Computed properties of Li2CuRh3S6 (R-3)

This crystal was derived from LiRhS2 (P-3m1; itself a constructed crystal) by replacing 33.3% of the Li by Cu in an ordered pattern.

Method
Structure relaxed by HSE06 in our DFT code. Also run on that structure: RPA@r2SCAN (VASP). Relaxed separately: r2SCAN (our DFT code).

Computing times, on virtual CPUs of a shared AMD EPYC server
Method | k-points | One run
HSE06 (our DFT code) | 6×6×6 | 50 s on 6 CPUs
r2SCAN (our DFT code) | 6×6×6 | 60 s on 1 CPU
SCAN (GPAW) | 6×6×6 | not given
rMS-RPBEl (VASP) | 6×6×6 | not given
PBEsol0 (VASP) | 3×3×3 | not given
RPA@r2SCAN (VASP) | n/a | not given
One run is the wall time to compute the 12-atom cell from scratch, at fixed geometry with those k-points, plus any analysis of its bands, orbitals and charges, which differs between methods. Semilocal runs correct the energies, forces and stresses of PBEsol0 (VASP) for a coarse k-mesh, and a single run's time leaves them out. The RPA's time for a cell covers about twenty starts of its program, on the primitive cell and several k-meshes, which count as one run.

The formation energy's elemental references include the S8 molecule. The RPA's numerical error is about 5 meV per atom in a crystal with a clear gap and 15 in one without, or at times three times that, so it doesn't resolve smaller differences.

Structure
data_Li2CuRh3S6
_symmetry_space_group_name_H-M 'R-3'
_symmetry_Int_Tables_number 148
_cell_length_a 6.129
_cell_length_b 6.129
_cell_length_c 17.027
_cell_angle_alpha 90
_cell_angle_beta 90
_cell_angle_gamma 120
loop_
_atom_site_label
_atom_site_fract_x
_atom_site_fract_y
_atom_site_fract_z
Cu1 0 0 0
Li1 0 0 0.3334
S1 0.0015 0.3314 0.0947
Rh1 0 0 0.168
Rh2 0 0 0.5

Stability
At 0 K, HSE06 finds it unstable, with imaginary vibration at the zone centre (down to 38i cm⁻¹), though local-orbital PBEsol in the program SIESTA finds no imaginary vibration at the zone centre.

Properties
Property | HSE06 | r2SCAN | RPA@r2SCAN
Band gap (eV) | 1.61 | 0.75 | n/a
Formation energy (eV/atom) | −0.849 | −0.790 | −0.806
Volume per atom (Å³) | 15.39 | 15.38 | n/a
Harmonic-mean electron mass (m_e) | n/a | 0.371 | n/a
Harmonic-mean hole mass (m_e) | n/a | 1.15 | n/a

In HSE06 the gap is indirect. The hybrid PBEsol0 in the program VASP disagrees on the band gap, giving 2.25 eV. rMS-RPBEl in the program VASP disagrees on the formation energy, giving −0.561 eV/atom.